Relaxed structures from a DFT study of tricarbonyl(1,3-cyclohexadiene)ruthenium adsorbed on bare TiN(100)

They can include metastable forms and reference structures, such as a clean host or a free molecule. Learned potentials proposed many of the starting structures, and made any amorphous part.

A slab (C9H8N52O3RuTi52), relaxed in r2SCAN+rVV10 with the first 52 atoms held:
125
Lattice="10.77 0 0 0 10.77 0 0 0 27" pbc="T T F"
N 0 0 5
Ti 2.071 0.414 5
N 4.142 0.828 5
Ti 6.213 1.243 5
N 8.285 1.657 5
Ti 10.356 2.071 5
N 1.657 2.485 5
Ti 3.728 2.9 5
N 5.799 3.314 5
Ti 7.87 3.728 5
N 9.941 4.142 5
Ti 1.243 4.557 5
N 3.314 4.971 5
Ti 5.385 5.385 5
N 7.456 5.799 5
Ti 9.527 6.213 5
N 0.828 6.628 5
Ti 2.9 7.042 5
N 4.971 7.456 5
Ti 7.042 7.87 5
N 9.113 8.285 5
Ti 0.414 8.699 5
N 2.485 9.113 5
Ti 4.557 9.527 5
N 6.628 9.941 5
Ti 8.699 10.356 5
Ti 0 0 7.112
N 2.071 0.414 7.112
Ti 4.142 0.828 7.112
N 6.213 1.243 7.112
Ti 8.285 1.657 7.112
N 10.356 2.071 7.112
Ti 1.657 2.485 7.112
N 3.728 2.9 7.112
Ti 5.799 3.314 7.112
N 7.87 3.728 7.112
Ti 9.941 4.142 7.112
N 1.243 4.557 7.112
Ti 3.314 4.971 7.112
N 5.385 5.385 7.112
Ti 7.456 5.799 7.112
N 9.527 6.213 7.112
Ti 0.828 6.628 7.112
N 2.9 7.042 7.112
Ti 4.971 7.456 7.112
N 7.042 7.87 7.112
Ti 9.113 8.285 7.112
N 0.414 8.699 7.112
Ti 2.485 9.113 7.112
N 4.557 9.527 7.112
Ti 6.628 9.941 7.112
N 8.699 10.356 7.112
Ti 2.069 0.412 9.221
N 4.143 0.831 9.236
Ti 6.212 1.266 9.222
N 8.283 1.658 9.241
Ti 10.352 2.064 9.215
N 1.659 2.485 9.236
Ti 3.742 2.904 9.226
N 5.801 3.318 9.239
Ti 7.858 3.762 9.234
N 9.938 4.139 9.241
Ti 1.239 4.553 9.218
N 3.321 4.973 9.241
Ti 5.419 5.383 9.24
Ti 9.495 6.21 9.23
N 0.824 6.622 9.235
Ti 2.902 7.043 9.211
N 4.973 7.455 9.244
Ti 7.053 7.836 9.227
Ti 0.396 8.692 9.229
N 2.481 9.111 9.236
Ti 4.557 9.534 9.215
N 6.626 9.94 9.238
Ti 8.7 10.329 9.223
N 10.767 10.766 9.239
N 7.457 5.801 9.284
N 9.109 8.278 9.251
Ti 10.768 -0.001 11.232
Ti 4.143 0.831 11.227
Ti 8.284 1.645 11.224
Ti 1.66 2.483 11.226
Ti 9.947 4.12 11.234
Ti 3.309 4.967 11.227
Ti 0.838 6.624 11.219
Ti 4.951 7.459 11.229
Ti 2.481 9.114 11.226
Ti 6.623 9.946 11.222
Ti 5.799 3.317 11.293
N 7.894 3.704 11.326
N 9.59 6.176 11.297
N 6.983 7.913 11.303
Ti 9.117 8.299 11.342
N 2.071 0.412 11.377
N 6.215 1.237 11.357
N 10.358 2.061 11.376
N 3.718 2.897 11.362
N 1.25 4.55 11.375
N 5.363 5.4 11.352
N 2.897 7.044 11.376
N 0.42 8.697 11.373
N 4.548 9.534 11.371
N 8.696 10.359 11.37
Ti 7.49 5.848 11.578
C 8.258 6.907 13.3
O 8.893 7.951 13.438
O 5.875 3.375 13.517
H 10.239 4.438 13.616
C 6.575 4.287 13.81
H 8.97 2.346 14.231
C 9.607 4.367 14.506
Ru 7.687 5.505 14.652
C 9.399 2.964 15.03
H 10.424 6.305 15.21
C 6.321 6.709 15.212
H 10.367 2.508 15.274
C 9.764 5.469 15.41
O 5.463 7.412 15.518
H 7.627 2.304 16.105
C 8.473 2.977 16.256
C 7.956 4.374 16.541
C 8.873 5.478 16.505
H 9.011 2.605 17.138
H 8.832 6.316 17.19
H 7.161 4.432 17.277

A slab (C9H8N52O3RuTi52), relaxed in r2SCAN+rVV10 with the first 52 atoms held:
125
Lattice="10.77 0 0 0 10.77 0 0 0 27" pbc="T T F"
N 0 0 5
Ti 2.071 0.414 5
N 4.142 0.828 5
Ti 6.213 1.243 5
N 8.285 1.657 5
Ti 10.356 2.071 5
N 1.657 2.485 5
Ti 3.728 2.9 5
N 5.799 3.314 5
Ti 7.87 3.728 5
N 9.941 4.142 5
Ti 1.243 4.557 5
N 3.314 4.971 5
Ti 5.385 5.385 5
N 7.456 5.799 5
Ti 9.527 6.213 5
N 0.828 6.628 5
Ti 2.9 7.042 5
N 4.971 7.456 5
Ti 7.042 7.87 5
N 9.113 8.285 5
Ti 0.414 8.699 5
N 2.485 9.113 5
Ti 4.557 9.527 5
N 6.628 9.941 5
Ti 8.699 10.356 5
Ti 0 0 7.112
N 2.071 0.414 7.112
Ti 4.142 0.828 7.112
N 6.213 1.243 7.112
Ti 8.285 1.657 7.112
N 10.356 2.071 7.112
Ti 1.657 2.485 7.112
N 3.728 2.9 7.112
Ti 5.799 3.314 7.112
N 7.87 3.728 7.112
Ti 9.941 4.142 7.112
N 1.243 4.557 7.112
Ti 3.314 4.971 7.112
N 5.385 5.385 7.112
Ti 7.456 5.799 7.112
N 9.527 6.213 7.112
Ti 0.828 6.628 7.112
N 2.9 7.042 7.112
Ti 4.971 7.456 7.112
N 7.042 7.87 7.112
Ti 9.113 8.285 7.112
N 0.414 8.699 7.112
Ti 2.485 9.113 7.112
N 4.557 9.527 7.112
Ti 6.628 9.941 7.112
N 8.699 10.356 7.112
Ti 2.052 0.405 9.227
N 4.137 0.826 9.235
Ti 6.212 1.25 9.214
N 8.283 1.657 9.236
Ti 10.357 2.048 9.22
N 1.654 2.482 9.237
Ti 3.727 2.896 9.219
N 5.8 3.317 9.235
Ti 7.868 3.754 9.222
N 9.94 4.145 9.242
Ti 1.238 4.556 9.215
N 3.316 4.97 9.235
Ti 5.398 5.388 9.224
N 7.461 5.805 9.239
Ti 9.524 6.247 9.246
N 0.827 6.624 9.25
Ti 2.889 7.037 9.22
N 4.977 7.458 9.24
Ti 7.077 7.867 9.238
Ti 0.384 8.686 9.243
N 2.479 9.106 9.238
Ti 4.557 9.529 9.212
N 6.629 9.939 9.243
Ti 8.71 10.321 9.223
N 10.767 10.761 9.25
N 9.116 8.286 9.286
Ti 4.136 0.828 11.225
Ti 8.279 1.661 11.217
Ti 1.656 2.486 11.228
Ti 5.801 3.315 11.226
Ti 9.938 4.128 11.224
Ti 3.322 4.966 11.223
Ti 4.965 7.453 11.224
Ti 2.491 9.108 11.224
Ti 6.607 9.945 11.226
Ti 0.006 0.028 11.337
Ti 7.45 5.803 11.29
N 9.546 6.187 11.343
Ti 0.853 6.594 11.281
N 0.476 8.665 11.308
N 8.639 10.403 11.286
N 2.077 0.413 11.376
N 6.204 1.249 11.374
N 10.352 2.075 11.369
N 3.729 2.896 11.376
N 7.869 3.723 11.362
N 1.249 4.537 11.356
N 5.375 5.382 11.36
N 2.915 7.034 11.362
N 7.02 7.885 11.352
N 4.554 9.529 11.378
Ti 9.136 8.336 11.558
C 9.842 9.391 13.292
O 10.459 10.45 13.41
O 7.468 5.902 13.541
O 0.935 6.452 13.727
C 8.191 6.78 13.86
C 0.039 7.014 14.227
H 8.263 0.522 14.741
Ru 9.309 8.028 14.704
H 6.715 9.33 15.024
C 7.692 9.378 15.5
H 10.351 0.555 15.699
C 8.255 10.767 15.7
C 10.184 9.28 16.312
C 9.672 10.706 16.284
H 7.586 0.569 16.357
C 7.985 8.337 16.438
H 0.477 9.17 16.505
H 7.269 7.567 16.7
C 9.332 8.265 16.868
H 9.679 0.334 17.307
H 9.681 7.452 17.492

A slab (C9H8N52O3RuTi52), relaxed in r2SCAN+rVV10 with the first 52 atoms held:
125
Lattice="10.77 0 0 0 10.77 0 0 0 27" pbc="T T F"
N 0 0 5
Ti 2.071 0.414 5
N 4.142 0.828 5
Ti 6.213 1.243 5
N 8.285 1.657 5
Ti 10.356 2.071 5
N 1.657 2.485 5
Ti 3.728 2.9 5
N 5.799 3.314 5
Ti 7.87 3.728 5
N 9.941 4.142 5
Ti 1.243 4.557 5
N 3.314 4.971 5
Ti 5.385 5.385 5
N 7.456 5.799 5
Ti 9.527 6.213 5
N 0.828 6.628 5
Ti 2.9 7.042 5
N 4.971 7.456 5
Ti 7.042 7.87 5
N 9.113 8.285 5
Ti 0.414 8.699 5
N 2.485 9.113 5
Ti 4.557 9.527 5
N 6.628 9.941 5
Ti 8.699 10.356 5
Ti 0 0 7.112
N 2.071 0.414 7.112
Ti 4.142 0.828 7.112
N 6.213 1.243 7.112
Ti 8.285 1.657 7.112
N 10.356 2.071 7.112
Ti 1.657 2.485 7.112
N 3.728 2.9 7.112
Ti 5.799 3.314 7.112
N 7.87 3.728 7.112
Ti 9.941 4.142 7.112
N 1.243 4.557 7.112
Ti 3.314 4.971 7.112
N 5.385 5.385 7.112
Ti 7.456 5.799 7.112
N 9.527 6.213 7.112
Ti 0.828 6.628 7.112
N 2.9 7.042 7.112
Ti 4.971 7.456 7.112
N 7.042 7.87 7.112
Ti 9.113 8.285 7.112
N 0.414 8.699 7.112
Ti 2.485 9.113 7.112
N 4.557 9.527 7.112
Ti 6.628 9.941 7.112
N 8.699 10.356 7.112
Ti 2.038 0.399 9.236
N 4.142 0.826 9.24
Ti 6.242 1.244 9.227
N 8.292 1.651 9.249
Ti 10.357 2.037 9.225
N 1.66 2.482 9.243
Ti 3.738 2.896 9.212
N 5.803 3.311 9.237
Ti 7.874 3.713 9.223
N 9.946 4.14 9.234
Ti 1.247 4.556 9.212
N 3.314 4.974 9.235
Ti 5.386 5.384 9.219
N 7.458 5.796 9.235
Ti 9.524 6.225 9.213
N 0.825 6.635 9.241
Ti 2.894 7.057 9.227
N 4.97 7.458 9.236
Ti 7.045 7.872 9.22
Ti 0.407 8.727 9.248
N 2.48 9.114 9.238
Ti 4.538 9.526 9.22
N 6.631 9.94 9.239
Ti 8.736 10.355 9.24
N -0.001 0 9.286
N 9.113 8.286 9.251
Ti 4.153 0.826 11.224
Ti 1.678 2.497 11.225
Ti 5.797 3.31 11.23
Ti 9.948 4.149 11.217
Ti 3.316 4.975 11.224
Ti 7.454 5.79 11.223
Ti 0.833 6.619 11.226
Ti 4.971 7.457 11.225
Ti 6.624 9.939 11.223
N 2.089 0.438 11.35
Ti 8.27 1.681 11.335
N 10.393 2.136 11.287
Ti 9.102 8.249 11.282
N 0.409 8.669 11.344
Ti 2.491 9.115 11.288
N 8.655 10.301 11.305
N 6.211 1.241 11.376
N 3.737 2.902 11.378
N 7.871 3.734 11.369
N 1.251 4.56 11.375
N 5.385 5.384 11.376
N 9.527 6.199 11.358
N 2.903 7.031 11.365
N 7.027 7.858 11.361
N 4.563 9.528 11.356
Ti 10.731 0.036 11.556
C 9.674 0.739 13.289
O 8.689 1.469 13.408
O 2.443 9.2 13.534
O 9.094 8.114 13.747
C 1.438 9.736 13.849
C 9.704 8.974 14.254
H 10.509 3.13 14.627
Ru 10.718 10.488 14.7
H 1.899 1.874 14.914
C 0.981 1.582 15.419
C 10.727 2.68 15.601
H 8.571 2.444 15.659
C 9.442 2.13 16.233
H 0.386 3.48 16.219
C 9.481 0.617 16.308
C 1.104 0.537 16.39
H 8.534 0.137 16.533
H 2.056 0.088 16.648
C 10.653 10.766 16.86
H 9.316 2.531 17.247
H 10.635 9.902 17.512

A slab (C9H8N52O3RuTi52), relaxed in r2SCAN+rVV10 with the first 52 atoms held:
125
Lattice="10.77 0 0 0 10.77 0 0 0 27" pbc="T T F"
N 0 0 5
Ti 2.071 0.414 5
N 4.142 0.828 5
Ti 6.213 1.243 5
N 8.285 1.657 5
Ti 10.356 2.071 5
N 1.657 2.485 5
Ti 3.728 2.9 5
N 5.799 3.314 5
Ti 7.87 3.728 5
N 9.941 4.142 5
Ti 1.243 4.557 5
N 3.314 4.971 5
Ti 5.385 5.385 5
N 7.456 5.799 5
Ti 9.527 6.213 5
N 0.828 6.628 5
Ti 2.9 7.042 5
N 4.971 7.456 5
Ti 7.042 7.87 5
N 9.113 8.285 5
Ti 0.414 8.699 5
N 2.485 9.113 5
Ti 4.557 9.527 5
N 6.628 9.941 5
Ti 8.699 10.356 5
Ti 0 0 7.112
N 2.071 0.414 7.112
Ti 4.142 0.828 7.112
N 6.213 1.243 7.112
Ti 8.285 1.657 7.112
N 10.356 2.071 7.112
Ti 1.657 2.485 7.112
N 3.728 2.9 7.112
Ti 5.799 3.314 7.112
N 7.87 3.728 7.112
Ti 9.941 4.142 7.112
N 1.243 4.557 7.112
Ti 3.314 4.971 7.112
N 5.385 5.385 7.112
Ti 7.456 5.799 7.112
N 9.527 6.213 7.112
Ti 0.828 6.628 7.112
N 2.9 7.042 7.112
Ti 4.971 7.456 7.112
N 7.042 7.87 7.112
Ti 9.113 8.285 7.112
N 0.414 8.699 7.112
Ti 2.485 9.113 7.112
N 4.557 9.527 7.112
Ti 6.628 9.941 7.112
N 8.699 10.356 7.112
Ti 2.069 0.42 9.203
N 4.143 0.829 9.235
Ti 6.224 1.229 9.228
N 8.286 1.658 9.239
Ti 10.357 2.047 9.227
N 1.657 2.488 9.233
Ti 3.731 2.913 9.212
N 5.798 3.314 9.235
Ti 7.862 3.716 9.221
N 9.941 4.142 9.235
Ti 1.254 4.559 9.212
N 3.313 4.974 9.234
Ti 5.37 5.398 9.222
N 7.454 5.795 9.232
Ti 9.526 6.225 9.226
N 0.828 6.634 9.234
Ti 2.909 7.035 9.215
N 4.97 7.457 9.239
Ti 7.034 7.885 9.222
N 9.108 8.281 9.242
Ti 0.401 8.715 9.229
N 2.491 9.113 9.234
Ti 4.582 9.518 9.231
N 6.633 9.941 9.251
Ti 8.693 10.353 9.264
N 0.003 10.769 9.27
Ti 4.126 0.844 11.222
Ti 8.255 1.773 11.24
Ti 1.655 2.514 11.222
Ti 5.778 3.312 11.229
Ti 9.951 4.165 11.223
Ti 3.315 4.975 11.232
Ti 7.443 5.765 11.22
Ti 0.841 6.63 11.221
Ti 2.513 9.096 11.222
Ti 0.162 0.023 11.338
N 10.357 2.089 11.345
Ti 4.971 7.446 11.292
N 7.05 7.838 11.289
Ti 9.103 8.159 11.254
Ti 6.513 9.924 11.31
N 2.09 0.428 11.392
N 6.207 1.249 11.363
N 3.727 2.912 11.371
N 7.866 3.731 11.386
N 1.249 4.559 11.376
N 5.379 5.377 11.375
N 9.53 6.202 11.389
N 2.891 7.035 11.368
N 0.416 8.689 11.356
N 4.522 9.535 11.351
N 8.66 10.351 11.465
C 8.884 10.367 12.838
O 10.088 10.67 13.198
O 5.228 7.859 13.565
C 6.044 8.718 13.632
H 9.5 7.631 13.862
Ru 7.465 9.728 14.276
C 6.69 0.69 14.44
H 7.425 6.281 14.373
O 6.191 1.724 14.558
C 8.765 7.939 14.61
C 7.942 6.807 15.185
H 10.127 9.53 15.318
C 9.181 9.024 15.452
H 8.604 6.066 15.65
H 5.916 6.997 15.956
C 6.921 7.339 16.206
C 6.94 8.853 16.273
C 8.201 9.524 16.336
H 6.115 9.307 16.814
H 8.379 10.412 16.93
H 7.144 6.941 17.203

A slab (C9H8N52O3RuTi52), relaxed in rev-vdW-DF2 with the first 52 atoms held:
125
Lattice="10.7851 0 0 0 10.7851 0 0 0 27.0378" pbc="T T F"
N 0 0 5.007
Ti 2.074 0.415 5.007
N 4.148 0.829 5.007
Ti 6.222 1.245 5.007
N 8.297 1.659 5.007
Ti 10.37 2.074 5.007
N 1.659 2.489 5.007
Ti 3.733 2.904 5.007
N 5.807 3.319 5.007
Ti 7.881 3.733 5.007
N 9.955 4.148 5.007
Ti 1.245 4.563 5.007
N 3.319 4.978 5.007
Ti 5.393 5.393 5.007
N 7.466 5.807 5.007
Ti 9.54 6.222 5.007
N 0.829 6.637 5.007
Ti 2.904 7.052 5.007
N 4.978 7.466 5.007
Ti 7.052 7.881 5.007
N 9.126 8.297 5.007
Ti 0.415 8.711 5.007
N 2.489 9.126 5.007
Ti 4.563 9.54 5.007
N 6.637 9.955 5.007
Ti 8.711 10.37 5.007
Ti 0 0 7.122
N 2.074 0.415 7.122
Ti 4.148 0.829 7.122
N 6.222 1.245 7.122
Ti 8.297 1.659 7.122
N 10.37 2.074 7.122
Ti 1.659 2.489 7.122
N 3.733 2.904 7.122
Ti 5.807 3.319 7.122
N 7.881 3.733 7.122
Ti 9.955 4.148 7.122
N 1.245 4.563 7.122
Ti 3.319 4.978 7.122
N 5.393 5.393 7.122
Ti 7.466 5.807 7.122
N 9.54 6.222 7.122
Ti 0.829 6.637 7.122
N 2.904 7.052 7.122
Ti 4.978 7.466 7.122
N 7.052 7.881 7.122
Ti 9.126 8.297 7.122
N 0.415 8.711 7.122
Ti 2.489 9.126 7.122
N 4.563 9.54 7.122
Ti 6.637 9.955 7.122
N 8.711 10.37 7.122
Ti 2.055 0.406 9.236
N 4.142 0.827 9.248
Ti 6.221 1.25 9.223
N 8.294 1.659 9.248
Ti 10.372 2.051 9.23
Ti 3.732 2.9 9.227
N 5.808 3.321 9.248
Ti 7.879 3.757 9.231
Ti 1.24 4.562 9.224
N 3.321 4.976 9.248
Ti 5.405 5.396 9.233
N 7.471 5.813 9.249
Ti 2.895 7.048 9.228
Ti 7.085 7.879 9.248
N 2.483 9.12 9.25
Ti 4.563 9.542 9.221
Ti 8.722 10.337 9.236
N 1.656 2.486 9.251
N 9.954 4.15 9.254
Ti 9.536 6.254 9.255
N 0.828 6.634 9.263
N 4.983 7.469 9.252
N 9.128 8.297 9.3
Ti 0.386 8.7 9.253
N 6.638 9.954 9.256
N 10.781 10.777 9.258
Ti 4.141 0.83 11.239
Ti 8.29 1.663 11.231
Ti 1.659 2.489 11.243
Ti 5.807 3.318 11.24
Ti 9.953 4.137 11.237
Ti 3.326 4.973 11.237
Ti 4.973 7.464 11.237
Ti 2.494 9.121 11.238
Ti 6.615 9.96 11.241
Ti 0.005 0.022 11.341
Ti 7.459 5.808 11.298
Ti 0.853 6.606 11.287
N 0.477 8.678 11.326
N 8.651 10.417 11.308
N 2.079 0.414 11.389
N 6.213 1.251 11.389
N 10.367 2.078 11.381
N 3.733 2.9 11.39
N 7.88 3.729 11.375
N 1.25 4.545 11.375
N 5.382 5.389 11.374
N 9.561 6.197 11.361
N 2.917 7.044 11.377
N 7.028 7.895 11.368
N 4.559 9.542 11.393
Ti 9.146 8.344 11.547
C 9.858 9.423 13.313
O 10.487 10.478 13.436
O 7.473 5.889 13.565
O 0.938 6.488 13.837
C 8.201 6.78 13.861
C 0.029 7.062 14.312
H 8.028 0.494 14.622
Ru 9.271 8.072 14.717
H 6.592 9.224 14.907
C 7.551 9.346 15.423
C 8.021 10.775 15.603
H 10.091 0.678 15.653
C 9.423 0.031 16.237
H 7.292 0.541 16.226
C 10.019 9.422 16.328
C 7.872 8.345 16.403
H 0.304 9.382 16.55
H 7.187 7.537 16.668
C 9.21 8.368 16.882
H 9.371 0.463 17.253
H 9.589 7.589 17.545

A slab (C9H8N52O3RuTi52), relaxed in vdW-DF2 with the first 52 atoms held:
125
Lattice="11.0371 0 0 0 11.0371 0 0 0 27.6696" pbc="T T F"
N 0 0 5.124
Ti 2.122 0.424 5.124
N 4.245 0.849 5.124
Ti 6.367 1.274 5.124
N 8.491 1.698 5.124
Ti 10.613 2.122 5.124
N 1.698 2.547 5.124
Ti 3.821 2.972 5.124
N 5.943 3.396 5.124
Ti 8.065 3.821 5.124
N 10.188 4.245 5.124
Ti 1.274 4.67 5.124
N 3.396 5.094 5.124
Ti 5.519 5.519 5.124
N 7.641 5.943 5.124
Ti 9.763 6.367 5.124
N 0.849 6.792 5.124
Ti 2.972 7.217 5.124
N 5.094 7.641 5.124
Ti 7.217 8.065 5.124
N 9.339 8.491 5.124
Ti 0.424 8.915 5.124
N 2.547 9.339 5.124
Ti 4.67 9.763 5.124
N 6.792 10.188 5.124
Ti 8.915 10.613 5.124
Ti 0 0 7.288
N 2.122 0.424 7.288
Ti 4.245 0.849 7.288
N 6.367 1.274 7.288
Ti 8.491 1.698 7.288
N 10.613 2.122 7.288
Ti 1.698 2.547 7.288
N 3.821 2.972 7.288
Ti 5.943 3.396 7.288
N 8.065 3.821 7.288
Ti 10.188 4.245 7.288
N 1.274 4.67 7.288
Ti 3.396 5.094 7.288
N 5.519 5.519 7.288
Ti 7.641 5.943 7.288
N 9.763 6.367 7.288
Ti 0.849 6.792 7.288
N 2.972 7.217 7.288
Ti 5.094 7.641 7.288
N 7.217 8.065 7.288
Ti 9.339 8.491 7.288
N 0.424 8.915 7.288
Ti 2.547 9.339 7.288
N 4.67 9.763 7.288
Ti 6.792 10.188 7.288
N 8.915 10.613 7.288
Ti 6.367 1.282 9.438
Ti 3.82 2.968 9.443
Ti 1.268 4.671 9.442
Ti 2.959 7.211 9.447
Ti 4.671 9.765 9.435
Ti 2.1 0.416 9.454
N 4.239 0.845 9.475
N 8.489 1.7 9.475
Ti 10.615 2.095 9.45
N 1.695 2.545 9.478
N 5.944 3.398 9.474
Ti 8.061 3.852 9.451
N 10.185 4.247 9.482
N 3.399 5.093 9.474
Ti 5.534 5.521 9.452
N 7.646 5.948 9.481
Ti 9.759 6.405 9.486
N 0.847 6.788 9.487
N 5.1 7.643 9.48
Ti 7.258 8.057 9.472
N 9.342 8.491 9.508
Ti 0.388 8.903 9.487
N 2.542 9.333 9.477
N 6.793 10.185 9.481
Ti 8.933 10.573 9.462
N 11.035 11.03 9.492
Ti 4.235 0.845 11.509
Ti 8.48 1.698 11.499
Ti 1.703 2.559 11.513
Ti 5.944 3.389 11.51
Ti 10.181 4.228 11.507
Ti 3.412 5.091 11.506
Ti 5.09 7.644 11.507
Ti 2.55 9.329 11.506
Ti 6.767 10.194 11.506
Ti 0.021 0.055 11.636
N 6.358 1.278 11.643
N 3.822 2.968 11.643
N 8.063 3.813 11.632
N 1.282 4.651 11.627
N 5.509 5.514 11.633
Ti 7.626 5.937 11.585
N 9.78 6.344 11.624
Ti 0.881 6.749 11.565
N 2.988 7.209 11.632
N 7.199 8.079 11.639
N 0.49 8.881 11.57
N 4.668 9.765 11.645
N 8.855 10.661 11.552
N 2.127 0.424 11.654
N 10.609 2.125 11.652
Ti 9.35 8.527 11.8
C 10.015 9.509 13.663
O 10.647 10.57 13.746
O 7.67 6.029 13.943
O 0.954 6.606 14.103
C 8.392 6.861 14.389
C 0.06 7.13 14.666
Ru 9.559 8.129 15.226
H 8.313 0.347 15.298
H 6.9 9.351 15.823
H 10.51 0.511 16.024
C 7.917 9.463 16.188
C 8.434 10.899 16.271
C 9.925 10.939 16.713
C 10.52 9.531 16.785
H 0.562 9.486 16.892
H 7.812 0.429 16.977
C 8.37 8.479 17.133
C 9.76 8.5 17.44
H 7.731 7.685 17.497
H 10.008 0.371 17.702
H 10.207 7.729 18.055
